Relaxed crystal structures

LiScSb (P4/nmm), relaxed in r2SCAN+rVV10:
{"group": "P4/nmm", "origin": 2, "cell": {"a": 4.043, "c": 7.609}, "sites": [["Li", "2a", 0.75, 0.25, 0], ["Sc", "2c", 0.25, 0.25, 0.3653], ["Sb", "2c", 0.25, 0.25, 0.75]]}

Sc4Sb3 (I-43d), relaxed in r2SCAN+rVV10:
{"group": "I-43d", "cell": {"a": 8.683}, "sites": [["Sc", "16c", 0.0772, 0.0772, 0.0772], ["Sb", "12a", 0.375, 0, 0.25]]}

ScIrSb (F-43m), relaxed in r2SCAN+rVV10:
{"group": "F-43m", "cell": {"a": 6.289}, "sites": [["Sc", "4a", 0, 0, 0], ["Ir", "4c", 0.25, 0.25, 0.25], ["Sb", "4b", 0.5, 0.5, 0.5]]}

Sc4Sb3S (Cmmm), relaxed in r2SCAN+rVV10:
{"group": "Cmmm", "cell": {"a": 8.09, "b": 11.405, "c": 4.031}, "sites": [["Sc", "4g", 0.2362, 0, 0], ["Sc", "4j", 0, 0.2412, 0.5], ["Sb", "2c", 0.5, 0, 0.5], ["Sb", "4e", 0.25, 0.25, 0], ["S", "2d", 0, 0, 0.5]]}

Sc4Sb3S (Cmmm), relaxed in PBEsol:
{"group": "Cmmm", "cell": {"a": 8.02, "b": 11.297, "c": 3.989}, "sites": [["Sc", "4g", 0.2335, 0, 0], ["Sc", "4j", 0, 0.2397, 0.5], ["Sb", "2c", 0.5, 0, 0.5], ["Sb", "4e", 0.25, 0.25, 0], ["S", "2d", 0, 0, 0.5]]}

ScSb (Fm-3m), relaxed in PBEsol:
{"group": "Fm-3m", "cell": {"a": 5.803}, "sites": [["Sc", "4a", 0, 0, 0], ["Sb", "4b", 0.5, 0.5, 0.5]]}

CeScSb (I4/mmm), relaxed in r2SCAN+rVV10:
{"group": "I4/mmm", "cell": {"a": 4.446, "c": 16.945}, "sites": [["Ce", "4e", 0, 0, 0.1787], ["Sc", "4c", 0, 0.5, 0], ["Sb", "4e", 0, 0, 0.3768]]}

Sc8SnSb5 (I-4), relaxed in r2SCAN+rVV10:
{"group": "I-4", "cell": {"a": 8.678, "c": 8.699}, "sites": [["Sc", "8g", 0.0763, 0.1732, 0.2982], ["Sc", "8g", 0.0774, 0.3252, 0.9516], ["Sn", "2a", 0, 0, 0], ["Sb", "2c", 0, 0.5, 0.25], ["Sb", "8g", 0.1242, 0.2505, 0.6246]]}

Sc3Zr2Sb3 (P63/mcm), relaxed in r2SCAN+rVV10:
{"group": "P6_3/mcm", "cell": {"a": 8.482, "c": 5.81}, "sites": [["Sc", "6g", 0.2553, 0, 0.25], ["Zr", "4d", "1/3", "2/3", 0], ["Sb", "6g", 0.6177, 0, 0.25]]}

ScRu2Sb (Fm-3m), relaxed in r2SCAN+rVV10:
{"group": "Fm-3m", "cell": {"a": 6.326}, "sites": [["Sc", "4a", 0, 0, 0], ["Ru", "8c", 0.25, 0.25, 0.25], ["Sb", "4b", 0.5, 0.5, 0.5]]}

ScRu2Sn (Fm-3m), relaxed in r2SCAN+rVV10:
{"group": "Fm-3m", "cell": {"a": 6.361}, "sites": [["Sc", "4a", 0, 0, 0], ["Ru", "8c", 0.25, 0.25, 0.25], ["Sn", "4b", 0.5, 0.5, 0.5]]}
